Relaxed surfaces of La6Nd4Ir23 (P-3m1)

Miller indices refer to the conventional cell with roughly a = 5.4 Å, c = 48.7 Å. A slab's termination, or an adsorbate's site, needn't be the most stable one. Unless it was free, the lattice is the bulk crystal's, which may come from another functional.

A (0001) slab (92 Ir, 24 La and 16 Nd atoms), relaxed in RPBE with the first 114 atoms held:
132
Lattice="5.4639 0 0 0 9.4637 0 0 0 64.9436" pbc="T T F"
La 0 3.155 11.768
La 2.732 7.886 11.768
Ir 0 0 12.339
Ir 2.732 4.732 12.339
La 2.732 1.577 12.91
La 0 6.309 12.91
Ir 0 1.577 14.603
Ir 1.367 3.944 14.603
Ir 4.097 3.944 14.603
Ir 2.732 6.308 14.603
Ir 1.365 8.675 14.603
Ir 4.099 8.675 14.603
La 2.732 1.577 16.31
La 0 6.309 16.31
Ir 0 3.155 16.859
Ir 2.732 7.886 16.859
La 0 0 17.433
La 2.732 4.732 17.433
Ir 1.354 2.373 19.156
Ir 4.11 2.373 19.156
Ir 0 4.718 19.156
Ir 1.378 7.105 19.156
Ir 4.086 7.105 19.156
Ir 2.732 9.45 19.156
Nd 0 0 20.8
Nd 2.732 4.732 20.8
Ir 2.732 1.577 21.333
Ir 0 6.309 21.333
Nd 0 3.155 22.09
Nd 2.732 7.886 22.09
Ir 1.379 0.796 23.648
Ir 4.085 0.796 23.648
Ir 2.732 3.139 23.648
Ir 1.353 5.528 23.648
Ir 4.111 5.528 23.648
Ir 0 7.871 23.648
Ir 0 0 25.759
Ir 2.732 1.577 25.833
La 0 3.155 25.796
Ir 2.732 4.732 25.759
Ir 0 6.309 25.833
La 2.732 7.886 25.796
Ir 1.353 0.781 27.944
Ir 4.111 0.781 27.944
Ir 2.732 3.17 27.944
Ir 1.379 5.513 27.944
Ir 4.085 5.513 27.944
Ir 0 7.902 27.944
Nd 0 3.155 29.502
Nd 2.732 7.886 29.502
Ir 0 0 30.259
Ir 2.732 4.732 30.259
Nd 2.732 1.577 30.792
Nd 0 6.309 30.792
Ir 0 1.592 32.435
Ir 1.353 3.936 32.435
Ir 4.11 3.936 32.435
Ir 2.732 6.324 32.435
Ir 1.379 8.668 32.435
Ir 4.085 8.668 32.435
La 2.732 1.577 34.162
La 0 6.309 34.162
Ir 0 3.155 34.732
Ir 2.732 7.886 34.732
La 0 0 35.287
La 2.732 4.732 35.287
Ir 2.732 0 36.991
Ir 1.366 2.366 36.991
Ir 4.098 2.366 36.991
Ir 0 4.732 36.991
Ir 1.366 7.098 36.991
Ir 4.098 7.098 36.991
La 0 0 38.696
La 2.732 4.732 38.696
Ir 2.732 1.577 39.251
Ir 0 6.309 39.251
La 0 3.155 39.82
La 2.732 7.886 39.82
Ir 1.379 0.796 41.548
Ir 4.085 0.796 41.548
Ir 2.732 3.14 41.548
Ir 1.353 5.528 41.548
Ir 4.11 5.528 41.548
Ir 0 7.872 41.548
Nd 0 3.155 43.19
Nd 2.732 7.886 43.19
Ir 0 0 43.724
Ir 2.732 4.732 43.724
Nd 2.732 1.577 44.48
Nd 0 6.309 44.48
Ir 0 1.562 46.038
Ir 1.379 3.951 46.038
Ir 4.085 3.951 46.038
Ir 2.732 6.294 46.038
Ir 1.353 8.683 46.038
Ir 4.111 8.683 46.038
Ir 0 3.155 48.149
Ir 2.732 7.886 48.149
Ir 0 0 48.223
La 2.732 1.577 48.186
Ir 2.732 4.732 48.223
La 0 6.309 48.186
Ir 0 1.593 50.334
Ir 1.353 3.936 50.334
Ir 4.111 3.936 50.334
Ir 2.732 6.324 50.334
Ir 1.379 8.667 50.334
Ir 4.085 8.667 50.334
Nd 2.732 1.577 51.892
Nd 0 6.309 51.892
Ir 0 3.155 52.649
Ir 2.732 7.886 52.649
Nd 0 0 53.182
Nd 2.732 4.732 53.182
Ir 0 6.272 7.956
La 2.732 7.63 8.304
La 0 3.344 8.418
Ir 0 7.943 10.022
Ir 1.397 0.809 10.128
Ir 4.067 0.809 10.128
Ir 2.732 3.141 10.096
Ir 1.375 5.514 10.123
Ir 4.089 5.514 10.123
Ir 1.367 2.359 54.784
Ir 4.097 2.359 54.784
Ir 0 4.746 54.814
Ir 1.328 7.067 54.783
Ir 4.136 7.067 54.783
Ir 2.732 9.41 54.877
La 2.732 4.512 56.533
La 0 0.261 56.636
Ir 2.732 1.606 56.973

A (0001) slab with N added as an adsorbate (92 Ir, 24 La, 1 N and 16 Nd atoms), relaxed in RPBE with the first 123 atoms held:
133
Lattice="5.4639 0 0 0 9.4637 0 0 0 64.9436" pbc="T T F"
Ir 2.732 1.606 6.721
La 0 0.261 7.057
La 2.732 4.512 7.16
Ir 2.732 9.41 8.817
Ir 1.367 2.359 8.91
Ir 4.097 2.359 8.91
Ir 0 4.746 8.88
Ir 1.328 7.067 8.911
Ir 4.136 7.067 8.911
Nd 0 0 10.511
Nd 2.732 4.732 10.511
Ir 0 3.155 11.045
Ir 2.732 7.886 11.045
Nd 2.732 1.577 11.801
Nd 0 6.309 11.801
Ir 0 1.593 13.359
Ir 1.353 3.936 13.359
Ir 4.111 3.936 13.359
Ir 2.732 6.324 13.359
Ir 1.379 8.667 13.359
Ir 4.085 8.667 13.359
Ir 0 0 15.471
La 2.732 1.577 15.507
Ir 0 3.155 15.544
Ir 2.732 4.732 15.471
La 0 6.309 15.507
Ir 2.732 7.886 15.544
Ir 0 1.562 17.655
Ir 1.379 3.951 17.655
Ir 4.085 3.951 17.655
Ir 2.732 6.294 17.655
Ir 1.353 8.683 17.655
Ir 4.111 8.683 17.655
Nd 2.732 1.577 19.214
Nd 0 6.309 19.214
Ir 0 0 19.97
Ir 2.732 4.732 19.97
Nd 0 3.155 20.504
Nd 2.732 7.886 20.504
Ir 1.379 0.796 22.146
Ir 4.085 0.796 22.146
Ir 2.732 3.14 22.146
Ir 1.353 5.528 22.146
Ir 4.11 5.528 22.146
Ir 0 7.872 22.146
La 0 3.155 23.874
La 2.732 7.886 23.874
Ir 2.732 1.577 24.443
Ir 0 6.309 24.443
La 0 0 24.998
La 2.732 4.732 24.998
Ir 2.732 0 26.702
Ir 1.366 2.366 26.702
Ir 4.098 2.366 26.702
Ir 0 4.732 26.702
Ir 1.366 7.098 26.702
Ir 4.098 7.098 26.702
La 0 0 28.407
La 2.732 4.732 28.407
Ir 0 3.155 28.962
Ir 2.732 7.886 28.962
La 2.732 1.577 29.531
La 0 6.309 29.531
Ir 0 1.592 31.259
Ir 1.353 3.936 31.259
Ir 4.11 3.936 31.259
Ir 2.732 6.324 31.259
Ir 1.379 8.668 31.259
Ir 4.085 8.668 31.259
Nd 2.732 1.577 32.901
Nd 0 6.309 32.901
Ir 0 0 33.435
Ir 2.732 4.732 33.435
Nd 0 3.155 34.191
Nd 2.732 7.886 34.191
Ir 1.353 0.781 35.749
Ir 4.111 0.781 35.749
Ir 2.732 3.17 35.749
Ir 1.379 5.513 35.749
Ir 4.085 5.513 35.749
Ir 0 7.902 35.749
Ir 0 0 37.934
Ir 2.732 1.577 37.861
La 0 3.155 37.897
Ir 2.732 4.732 37.934
Ir 0 6.309 37.861
La 2.732 7.886 37.897
Ir 1.379 0.796 40.046
Ir 4.085 0.796 40.046
Ir 2.732 3.139 40.046
Ir 1.353 5.528 40.046
Ir 4.111 5.528 40.046
Ir 0 7.871 40.046
Nd 0 3.155 41.604
Nd 2.732 7.886 41.604
Ir 2.732 1.577 42.36
Ir 0 6.309 42.36
Nd 0 0 42.894
Nd 2.732 4.732 42.894
Ir 1.354 2.373 44.538
Ir 4.11 2.373 44.538
Ir 0 4.718 44.538
Ir 1.378 7.105 44.538
Ir 4.086 7.105 44.538
Ir 2.732 9.45 44.538
La 0 0 46.26
La 2.732 4.732 46.26
Ir 0 3.155 46.835
Ir 2.732 7.886 46.835
La 2.732 1.577 47.384
La 0 6.309 47.384
Ir 0 1.577 49.09
Ir 1.367 3.944 49.09
Ir 4.097 3.944 49.09
Ir 2.732 6.308 49.09
Ir 1.365 8.675 49.09
Ir 4.099 8.675 49.09
La 2.732 1.577 50.783
La 0 6.309 50.783
Ir 0 0 51.354
Ir 2.732 4.732 51.354
La 0 3.155 51.925
La 2.732 7.886 51.925
Ir 1.362 5.484 53.558
Ir 4.101 5.484 53.559
Ir 5.463 7.915 53.644
Ir 1.305 0.769 53.715
Ir 4.158 0.769 53.715
Ir 2.732 3.212 53.693
N 2.732 1.577 54.833
La 0.002 3.449 55.418
La 2.729 7.546 55.403
Ir 0.001 6.229 55.757

A (0001) slab with N added as an adsorbate (92 Ir, 24 La, 1 N and 16 Nd atoms), relaxed in RPBE with the first 123 atoms held:
133
Lattice="5.4639 0 0 0 9.4637 0 0 0 64.9436" pbc="T T F"
Ir 0 6.272 6.706
La 2.732 7.63 7.054
La 0 3.344 7.168
Ir 2.732 3.141 8.846
Ir 0 7.943 8.772
Ir 1.397 0.809 8.878
Ir 4.067 0.809 8.878
Ir 1.375 5.514 8.873
Ir 4.089 5.514 8.873
La 0 3.155 10.518
La 2.732 7.886 10.518
Ir 0 0 11.089
Ir 2.732 4.732 11.089
La 2.732 1.577 11.66
La 0 6.309 11.66
Ir 0 1.577 13.353
Ir 1.367 3.944 13.353
Ir 4.097 3.944 13.353
Ir 2.732 6.308 13.353
Ir 1.365 8.675 13.353
Ir 4.099 8.675 13.353
La 2.732 1.577 15.06
La 0 6.309 15.06
Ir 0 3.155 15.609
Ir 2.732 7.886 15.609
La 0 0 16.183
La 2.732 4.732 16.183
Ir 1.354 2.373 17.906
Ir 4.11 2.373 17.906
Ir 0 4.718 17.906
Ir 1.378 7.105 17.906
Ir 4.086 7.105 17.906
Ir 2.732 9.45 17.906
Nd 0 0 19.55
Nd 2.732 4.732 19.55
Ir 2.732 1.577 20.083
Ir 0 6.309 20.083
Nd 0 3.155 20.84
Nd 2.732 7.886 20.84
Ir 1.379 0.796 22.398
Ir 4.085 0.796 22.398
Ir 2.732 3.139 22.398
Ir 1.353 5.528 22.398
Ir 4.111 5.528 22.398
Ir 0 7.871 22.398
Ir 0 0 24.509
La 0 3.155 24.546
Ir 2.732 4.732 24.509
La 2.732 7.886 24.546
Ir 2.732 1.577 24.583
Ir 0 6.309 24.583
Ir 1.353 0.781 26.694
Ir 4.111 0.781 26.694
Ir 2.732 3.17 26.694
Ir 1.379 5.513 26.694
Ir 4.085 5.513 26.694
Ir 0 7.902 26.694
Nd 0 3.155 28.252
Nd 2.732 7.886 28.252
Ir 0 0 29.009
Ir 2.732 4.732 29.009
Nd 2.732 1.577 29.542
Nd 0 6.309 29.542
Ir 0 1.592 31.185
Ir 1.353 3.936 31.185
Ir 4.11 3.936 31.185
Ir 2.732 6.324 31.185
Ir 1.379 8.668 31.185
Ir 4.085 8.668 31.185
La 2.732 1.577 32.912
La 0 6.309 32.912
Ir 0 3.155 33.482
Ir 2.732 7.886 33.482
La 0 0 34.037
La 2.732 4.732 34.037
Ir 2.732 0 35.741
Ir 1.366 2.366 35.741
Ir 4.098 2.366 35.741
Ir 0 4.732 35.741
Ir 1.366 7.098 35.741
Ir 4.098 7.098 35.741
La 0 0 37.446
La 2.732 4.732 37.446
Ir 2.732 1.577 38.001
Ir 0 6.309 38.001
La 0 3.155 38.57
La 2.732 7.886 38.57
Ir 1.379 0.796 40.298
Ir 4.085 0.796 40.298
Ir 2.732 3.14 40.298
Ir 1.353 5.528 40.298
Ir 4.11 5.528 40.298
Ir 0 7.872 40.298
Nd 0 3.155 41.94
Nd 2.732 7.886 41.94
Ir 0 0 42.474
Ir 2.732 4.732 42.474
Nd 2.732 1.577 43.23
Nd 0 6.309 43.23
Ir 0 1.562 44.788
Ir 1.379 3.951 44.788
Ir 4.085 3.951 44.788
Ir 2.732 6.294 44.788
Ir 1.353 8.683 44.788
Ir 4.111 8.683 44.788
La 2.732 1.577 46.936
Ir 0 3.155 46.899
La 0 6.309 46.936
Ir 2.732 7.886 46.899
Ir 0 0 46.973
Ir 2.732 4.732 46.973
Ir 0 1.593 49.084
Ir 1.353 3.936 49.084
Ir 4.111 3.936 49.084
Ir 2.732 6.324 49.084
Ir 1.379 8.667 49.084
Ir 4.085 8.667 49.084
Nd 2.732 1.577 50.642
Nd 0 6.309 50.642
Ir 0 3.155 51.399
Ir 2.732 7.886 51.399
Nd 0 0 51.932
Nd 2.732 4.732 51.932
Ir 1.384 2.375 53.519
Ir 4.08 2.375 53.519
Ir 2.732 9.428 53.616
Ir 0.001 4.641 53.676
Ir 1.43 7.119 53.684
Ir 4.033 7.12 53.684
N 0 6.296 54.757
La 0 0.326 55.394
La 2.734 4.371 55.419
Ir 2.732 1.637 55.753

A (0001) slab with N added as an adsorbate (92 Ir, 24 La, 1 N and 16 Nd atoms), relaxed in RPBE with the first 123 atoms held:
133
Lattice="5.4639 0 0 0 9.4637 0 0 0 64.9436" pbc="T T F"
Ir 2.732 1.606 6.721
La 0 0.261 7.057
La 2.732 4.512 7.16
Ir 2.732 9.41 8.817
Ir 1.367 2.359 8.91
Ir 4.097 2.359 8.91
Ir 0 4.746 8.88
Ir 1.328 7.067 8.911
Ir 4.136 7.067 8.911
Nd 0 0 10.511
Nd 2.732 4.732 10.511
Ir 0 3.155 11.045
Ir 2.732 7.886 11.045
Nd 2.732 1.577 11.801
Nd 0 6.309 11.801
Ir 0 1.593 13.359
Ir 1.353 3.936 13.359
Ir 4.111 3.936 13.359
Ir 2.732 6.324 13.359
Ir 1.379 8.667 13.359
Ir 4.085 8.667 13.359
Ir 0 0 15.471
La 2.732 1.577 15.507
Ir 0 3.155 15.544
Ir 2.732 4.732 15.471
La 0 6.309 15.507
Ir 2.732 7.886 15.544
Ir 0 1.562 17.655
Ir 1.379 3.951 17.655
Ir 4.085 3.951 17.655
Ir 2.732 6.294 17.655
Ir 1.353 8.683 17.655
Ir 4.111 8.683 17.655
Nd 2.732 1.577 19.214
Nd 0 6.309 19.214
Ir 0 0 19.97
Ir 2.732 4.732 19.97
Nd 0 3.155 20.504
Nd 2.732 7.886 20.504
Ir 1.379 0.796 22.146
Ir 4.085 0.796 22.146
Ir 2.732 3.14 22.146
Ir 1.353 5.528 22.146
Ir 4.11 5.528 22.146
Ir 0 7.872 22.146
La 0 3.155 23.874
La 2.732 7.886 23.874
Ir 2.732 1.577 24.443
Ir 0 6.309 24.443
La 0 0 24.998
La 2.732 4.732 24.998
Ir 2.732 0 26.702
Ir 1.366 2.366 26.702
Ir 4.098 2.366 26.702
Ir 0 4.732 26.702
Ir 1.366 7.098 26.702
Ir 4.098 7.098 26.702
La 0 0 28.407
La 2.732 4.732 28.407
Ir 0 3.155 28.962
Ir 2.732 7.886 28.962
La 2.732 1.577 29.531
La 0 6.309 29.531
Ir 0 1.592 31.259
Ir 1.353 3.936 31.259
Ir 4.11 3.936 31.259
Ir 2.732 6.324 31.259
Ir 1.379 8.668 31.259
Ir 4.085 8.668 31.259
Nd 2.732 1.577 32.901
Nd 0 6.309 32.901
Ir 0 0 33.435
Ir 2.732 4.732 33.435
Nd 0 3.155 34.191
Nd 2.732 7.886 34.191
Ir 1.353 0.781 35.749
Ir 4.111 0.781 35.749
Ir 2.732 3.17 35.749
Ir 1.379 5.513 35.749
Ir 4.085 5.513 35.749
Ir 0 7.902 35.749
Ir 0 0 37.934
Ir 2.732 1.577 37.861
La 0 3.155 37.897
Ir 2.732 4.732 37.934
Ir 0 6.309 37.861
La 2.732 7.886 37.897
Ir 1.379 0.796 40.046
Ir 4.085 0.796 40.046
Ir 2.732 3.139 40.046
Ir 1.353 5.528 40.046
Ir 4.111 5.528 40.046
Ir 0 7.871 40.046
Nd 0 3.155 41.604
Nd 2.732 7.886 41.604
Ir 2.732 1.577 42.36
Ir 0 6.309 42.36
Nd 0 0 42.894
Nd 2.732 4.732 42.894
Ir 1.354 2.373 44.538
Ir 4.11 2.373 44.538
Ir 0 4.718 44.538
Ir 1.378 7.105 44.538
Ir 4.086 7.105 44.538
Ir 2.732 9.45 44.538
La 0 0 46.26
La 2.732 4.732 46.26
Ir 0 3.155 46.835
Ir 2.732 7.886 46.835
La 2.732 1.577 47.384
La 0 6.309 47.384
Ir 0 1.577 49.09
Ir 1.367 3.944 49.09
Ir 4.097 3.944 49.09
Ir 2.732 6.308 49.09
Ir 1.365 8.675 49.09
Ir 4.099 8.675 49.09
La 2.732 1.577 50.783
La 0 6.309 50.783
Ir 0 0 51.354
Ir 2.732 4.732 51.354
La 0 3.155 51.925
La 2.732 7.886 51.925
Ir 1.405 0.797 53.582
Ir 4.081 0.82 53.567
Ir 2.739 3.144 53.578
Ir 1.41 5.533 53.611
Ir 0.016 7.963 53.633
Ir 4.03 5.482 53.721
La 0.02 3.28 55.248
La 2.833 7.88 55.57
Ir 0.144 6.435 55.691
N 1.065 6.907 57.114

A (0001) slab with N added as an adsorbate (92 Ir, 24 La, 1 N and 16 Nd atoms), relaxed in RPBE with the first 123 atoms held:
133
Lattice="5.4639 0 0 0 9.4637 0 0 0 64.9436" pbc="T T F"
Ir 2.732 1.606 6.721
La 0 0.261 7.057
La 2.732 4.512 7.16
Ir 2.732 9.41 8.817
Ir 1.367 2.359 8.91
Ir 4.097 2.359 8.91
Ir 0 4.746 8.88
Ir 1.328 7.067 8.911
Ir 4.136 7.067 8.911
Nd 0 0 10.511
Nd 2.732 4.732 10.511
Ir 0 3.155 11.045
Ir 2.732 7.886 11.045
Nd 2.732 1.577 11.801
Nd 0 6.309 11.801
Ir 0 1.593 13.359
Ir 1.353 3.936 13.359
Ir 4.111 3.936 13.359
Ir 2.732 6.324 13.359
Ir 1.379 8.667 13.359
Ir 4.085 8.667 13.359
Ir 0 0 15.471
La 2.732 1.577 15.507
Ir 0 3.155 15.544
Ir 2.732 4.732 15.471
La 0 6.309 15.507
Ir 2.732 7.886 15.544
Ir 0 1.562 17.655
Ir 1.379 3.951 17.655
Ir 4.085 3.951 17.655
Ir 2.732 6.294 17.655
Ir 1.353 8.683 17.655
Ir 4.111 8.683 17.655
Nd 2.732 1.577 19.214
Nd 0 6.309 19.214
Ir 0 0 19.97
Ir 2.732 4.732 19.97
Nd 0 3.155 20.504
Nd 2.732 7.886 20.504
Ir 1.379 0.796 22.146
Ir 4.085 0.796 22.146
Ir 2.732 3.14 22.146
Ir 1.353 5.528 22.146
Ir 4.11 5.528 22.146
Ir 0 7.872 22.146
La 0 3.155 23.874
La 2.732 7.886 23.874
Ir 2.732 1.577 24.443
Ir 0 6.309 24.443
La 0 0 24.998
La 2.732 4.732 24.998
Ir 2.732 0 26.702
Ir 1.366 2.366 26.702
Ir 4.098 2.366 26.702
Ir 0 4.732 26.702
Ir 1.366 7.098 26.702
Ir 4.098 7.098 26.702
La 0 0 28.407
La 2.732 4.732 28.407
Ir 0 3.155 28.962
Ir 2.732 7.886 28.962
La 2.732 1.577 29.531
La 0 6.309 29.531
Ir 0 1.592 31.259
Ir 1.353 3.936 31.259
Ir 4.11 3.936 31.259
Ir 2.732 6.324 31.259
Ir 1.379 8.668 31.259
Ir 4.085 8.668 31.259
Nd 2.732 1.577 32.901
Nd 0 6.309 32.901
Ir 0 0 33.435
Ir 2.732 4.732 33.435
Nd 0 3.155 34.191
Nd 2.732 7.886 34.191
Ir 1.353 0.781 35.749
Ir 4.111 0.781 35.749
Ir 2.732 3.17 35.749
Ir 1.379 5.513 35.749
Ir 4.085 5.513 35.749
Ir 0 7.902 35.749
Ir 0 0 37.934
Ir 2.732 1.577 37.861
La 0 3.155 37.897
Ir 2.732 4.732 37.934
Ir 0 6.309 37.861
La 2.732 7.886 37.897
Ir 1.379 0.796 40.046
Ir 4.085 0.796 40.046
Ir 2.732 3.139 40.046
Ir 1.353 5.528 40.046
Ir 4.111 5.528 40.046
Ir 0 7.871 40.046
Nd 0 3.155 41.604
Nd 2.732 7.886 41.604
Ir 2.732 1.577 42.36
Ir 0 6.309 42.36
Nd 0 0 42.894
Nd 2.732 4.732 42.894
Ir 1.354 2.373 44.538
Ir 4.11 2.373 44.538
Ir 0 4.718 44.538
Ir 1.378 7.105 44.538
Ir 4.086 7.105 44.538
Ir 2.732 9.45 44.538
La 0 0 46.26
La 2.732 4.732 46.26
Ir 0 3.155 46.835
Ir 2.732 7.886 46.835
La 2.732 1.577 47.384
La 0 6.309 47.384
Ir 0 1.577 49.09
Ir 1.367 3.944 49.09
Ir 4.097 3.944 49.09
Ir 2.732 6.308 49.09
Ir 1.365 8.675 49.09
Ir 4.099 8.675 49.09
La 2.732 1.577 50.783
La 0 6.309 50.783
Ir 0 0 51.354
Ir 2.732 4.732 51.354
La 0 3.155 51.925
La 2.732 7.886 51.925
Ir 1.397 0.796 53.585
Ir 4.067 0.796 53.585
Ir 2.732 3.135 53.568
Ir 1.419 5.499 53.661
Ir 4.044 5.499 53.661
Ir 0 7.967 53.674
La 0 3.213 55.25
La 2.732 7.859 55.407
Ir 0 6.327 55.715
N 0 6.301 57.436

A (0001) slab with O added as an adsorbate (92 Ir, 24 La, 16 Nd and 1 O atoms), relaxed in RPBE with the first 123 atoms held:
133
Lattice="5.4639 0 0 0 9.4637 0 0 0 64.9436" pbc="T T F"
Ir 2.732 1.606 6.721
La 0 0.261 7.057
La 2.732 4.512 7.16
Ir 2.732 9.41 8.817
Ir 1.367 2.359 8.91
Ir 4.097 2.359 8.91
Ir 0 4.746 8.88
Ir 1.328 7.067 8.911
Ir 4.136 7.067 8.911
Nd 0 0 10.511
Nd 2.732 4.732 10.511
Ir 0 3.155 11.045
Ir 2.732 7.886 11.045
Nd 2.732 1.577 11.801
Nd 0 6.309 11.801
Ir 0 1.593 13.359
Ir 1.353 3.936 13.359
Ir 4.111 3.936 13.359
Ir 2.732 6.324 13.359
Ir 1.379 8.667 13.359
Ir 4.085 8.667 13.359
Ir 0 0 15.471
La 2.732 1.577 15.507
Ir 0 3.155 15.544
Ir 2.732 4.732 15.471
La 0 6.309 15.507
Ir 2.732 7.886 15.544
Ir 0 1.562 17.655
Ir 1.379 3.951 17.655
Ir 4.085 3.951 17.655
Ir 2.732 6.294 17.655
Ir 1.353 8.683 17.655
Ir 4.111 8.683 17.655
Nd 2.732 1.577 19.214
Nd 0 6.309 19.214
Ir 0 0 19.97
Ir 2.732 4.732 19.97
Nd 0 3.155 20.504
Nd 2.732 7.886 20.504
Ir 1.379 0.796 22.146
Ir 4.085 0.796 22.146
Ir 2.732 3.14 22.146
Ir 1.353 5.528 22.146
Ir 4.11 5.528 22.146
Ir 0 7.872 22.146
La 0 3.155 23.874
La 2.732 7.886 23.874
Ir 2.732 1.577 24.443
Ir 0 6.309 24.443
La 0 0 24.998
La 2.732 4.732 24.998
Ir 2.732 0 26.702
Ir 1.366 2.366 26.702
Ir 4.098 2.366 26.702
Ir 0 4.732 26.702
Ir 1.366 7.098 26.702
Ir 4.098 7.098 26.702
La 0 0 28.407
La 2.732 4.732 28.407
Ir 0 3.155 28.962
Ir 2.732 7.886 28.962
La 2.732 1.577 29.531
La 0 6.309 29.531
Ir 0 1.592 31.259
Ir 1.353 3.936 31.259
Ir 4.11 3.936 31.259
Ir 2.732 6.324 31.259
Ir 1.379 8.668 31.259
Ir 4.085 8.668 31.259
Nd 2.732 1.577 32.901
Nd 0 6.309 32.901
Ir 0 0 33.435
Ir 2.732 4.732 33.435
Nd 0 3.155 34.191
Nd 2.732 7.886 34.191
Ir 1.353 0.781 35.749
Ir 4.111 0.781 35.749
Ir 2.732 3.17 35.749
Ir 1.379 5.513 35.749
Ir 4.085 5.513 35.749
Ir 0 7.902 35.749
Ir 0 0 37.934
Ir 2.732 1.577 37.861
La 0 3.155 37.897
Ir 2.732 4.732 37.934
Ir 0 6.309 37.861
La 2.732 7.886 37.897
Ir 1.379 0.796 40.046
Ir 4.085 0.796 40.046
Ir 2.732 3.139 40.046
Ir 1.353 5.528 40.046
Ir 4.111 5.528 40.046
Ir 0 7.871 40.046
Nd 0 3.155 41.604
Nd 2.732 7.886 41.604
Ir 2.732 1.577 42.36
Ir 0 6.309 42.36
Nd 0 0 42.894
Nd 2.732 4.732 42.894
Ir 1.354 2.373 44.538
Ir 4.11 2.373 44.538
Ir 0 4.718 44.538
Ir 1.378 7.105 44.538
Ir 4.086 7.105 44.538
Ir 2.732 9.45 44.538
La 0 0 46.26
La 2.732 4.732 46.26
Ir 0 3.155 46.835
Ir 2.732 7.886 46.835
La 2.732 1.577 47.384
La 0 6.309 47.384
Ir 0 1.577 49.09
Ir 1.367 3.944 49.09
Ir 4.097 3.944 49.09
Ir 2.732 6.308 49.09
Ir 1.365 8.675 49.09
Ir 4.099 8.675 49.09
La 2.732 1.577 50.783
La 0 6.309 50.783
Ir 0 0 51.354
Ir 2.732 4.732 51.354
La 0 3.155 51.925
La 2.732 7.886 51.925
Ir 1.383 0.816 53.563
Ir 4.055 0.81 53.557
Ir 2.721 3.154 53.592
Ir 4.037 5.533 53.62
Ir 5.459 7.947 53.627
Ir 1.411 5.517 53.709
La 0.046 3.337 55.246
La 2.607 7.864 55.604
Ir 5.255 6.429 55.691
O 4.16 7.074 57.109

A (0001) slab with O added as an adsorbate (92 Ir, 24 La, 16 Nd and 1 O atoms), relaxed in RPBE with the first 123 atoms held:
133
Lattice="5.4639 0 0 0 9.4637 0 0 0 64.9436" pbc="T T F"
Ir 0 6.272 6.706
La 2.732 7.63 7.054
La 0 3.344 7.168
Ir 2.732 3.141 8.846
Ir 0 7.943 8.772
Ir 1.397 0.809 8.878
Ir 4.067 0.809 8.878
Ir 1.375 5.514 8.873
Ir 4.089 5.514 8.873
La 0 3.155 10.518
La 2.732 7.886 10.518
Ir 0 0 11.089
Ir 2.732 4.732 11.089
La 2.732 1.577 11.66
La 0 6.309 11.66
Ir 0 1.577 13.353
Ir 1.367 3.944 13.353
Ir 4.097 3.944 13.353
Ir 2.732 6.308 13.353
Ir 1.365 8.675 13.353
Ir 4.099 8.675 13.353
La 2.732 1.577 15.06
La 0 6.309 15.06
Ir 0 3.155 15.609
Ir 2.732 7.886 15.609
La 0 0 16.183
La 2.732 4.732 16.183
Ir 1.354 2.373 17.906
Ir 4.11 2.373 17.906
Ir 0 4.718 17.906
Ir 1.378 7.105 17.906
Ir 4.086 7.105 17.906
Ir 2.732 9.45 17.906
Nd 0 0 19.55
Nd 2.732 4.732 19.55
Ir 2.732 1.577 20.083
Ir 0 6.309 20.083
Nd 0 3.155 20.84
Nd 2.732 7.886 20.84
Ir 1.379 0.796 22.398
Ir 4.085 0.796 22.398
Ir 2.732 3.139 22.398
Ir 1.353 5.528 22.398
Ir 4.111 5.528 22.398
Ir 0 7.871 22.398
Ir 0 0 24.509
La 0 3.155 24.546
Ir 2.732 4.732 24.509
La 2.732 7.886 24.546
Ir 2.732 1.577 24.583
Ir 0 6.309 24.583
Ir 1.353 0.781 26.694
Ir 4.111 0.781 26.694
Ir 2.732 3.17 26.694
Ir 1.379 5.513 26.694
Ir 4.085 5.513 26.694
Ir 0 7.902 26.694
Nd 0 3.155 28.252
Nd 2.732 7.886 28.252
Ir 0 0 29.009
Ir 2.732 4.732 29.009
Nd 2.732 1.577 29.542
Nd 0 6.309 29.542
Ir 0 1.592 31.185
Ir 1.353 3.936 31.185
Ir 4.11 3.936 31.185
Ir 2.732 6.324 31.185
Ir 1.379 8.668 31.185
Ir 4.085 8.668 31.185
La 2.732 1.577 32.912
La 0 6.309 32.912
Ir 0 3.155 33.482
Ir 2.732 7.886 33.482
La 0 0 34.037
La 2.732 4.732 34.037
Ir 2.732 0 35.741
Ir 1.366 2.366 35.741
Ir 4.098 2.366 35.741
Ir 0 4.732 35.741
Ir 1.366 7.098 35.741
Ir 4.098 7.098 35.741
La 0 0 37.446
La 2.732 4.732 37.446
Ir 2.732 1.577 38.001
Ir 0 6.309 38.001
La 0 3.155 38.57
La 2.732 7.886 38.57
Ir 1.379 0.796 40.298
Ir 4.085 0.796 40.298
Ir 2.732 3.14 40.298
Ir 1.353 5.528 40.298
Ir 4.11 5.528 40.298
Ir 0 7.872 40.298
Nd 0 3.155 41.94
Nd 2.732 7.886 41.94
Ir 0 0 42.474
Ir 2.732 4.732 42.474
Nd 2.732 1.577 43.23
Nd 0 6.309 43.23
Ir 0 1.562 44.788
Ir 1.379 3.951 44.788
Ir 4.085 3.951 44.788
Ir 2.732 6.294 44.788
Ir 1.353 8.683 44.788
Ir 4.111 8.683 44.788
La 2.732 1.577 46.936
Ir 0 3.155 46.899
La 0 6.309 46.936
Ir 2.732 7.886 46.899
Ir 0 0 46.973
Ir 2.732 4.732 46.973
Ir 0 1.593 49.084
Ir 1.353 3.936 49.084
Ir 4.111 3.936 49.084
Ir 2.732 6.324 49.084
Ir 1.379 8.667 49.084
Ir 4.085 8.667 49.084
Nd 2.732 1.577 50.642
Nd 0 6.309 50.642
Ir 0 3.155 51.399
Ir 2.732 7.886 51.399
Nd 0 0 51.932
Nd 2.732 4.732 51.932
Ir 5.461 4.778 53.517
Ir 1.31 7.141 53.543
Ir 4.153 7.135 53.539
Ir 1.313 2.334 53.58
Ir 4.157 2.347 53.594
Ir 2.729 9.401 53.724
La 5.454 0.143 55.379
La 2.713 4.789 55.424
Ir 2.734 1.823 55.657
O 2.709 3.174 57.019
